Relaxed crystal structures

Ca2ZrO4 (P4122), relaxed in r2SCANh:
{"group": "P4_122", "cell": {"a": 6.691, "c": 9.25}, "sites": [["Ca", "4a", 0, 0.2526, 0], ["Ca", "4c", 0.2519, 0.2519, 0.375], ["Zr", "4b", 0.5, 0.2482, 0], ["O", "8d", 0.0412, 0.2737, 0.7468], ["O", "8d", 0.2713, 0.4781, 0.9777]]}

Ca2TiO4 (P4122), relaxed in r2SCANh:
{"group": "P4_122", "cell": {"a": 6.572, "c": 8.705}, "sites": [["Ca", "4a", 0, 0.2708, 0], ["Ca", "4c", 0.2485, 0.2485, 0.375], ["Ti", "4b", 0.5, 0.2597, 0], ["O", "8d", 0.0623, 0.2854, 0.7342], ["O", "8d", 0.2824, 0.4793, 0.9754]]}

Li2TeO4 (P4122), relaxed in r2SCANh:
{"group": "P4_122", "cell": {"a": 6.018, "c": 8.277}, "sites": [["Li", "4a", 0, 0.2074, 0], ["Li", "4c", 0.2445, 0.2445, 0.375], ["Te", "4b", 0.5, 0.231, 0], ["O", "8d", 0.0321, 0.2688, 0.7447], ["O", "8d", 0.276, 0.481, 0.9835]]}

Mg3TeO6 (R-3), relaxed in r2SCANh:
{"group": "R-3", "cell": {"a": 8.573, "c": 10.288}, "sites": [["Mg", "18f", 0.0403, 0.2654, 0.2112], ["Te", "3a", 0, 0, 0], ["Te", "3b", 0, 0, 0.5], ["O", "18f", 0.0291, 0.2013, 0.4007], ["O", "18f", 0.1855, 0.1606, 0.1153]]}
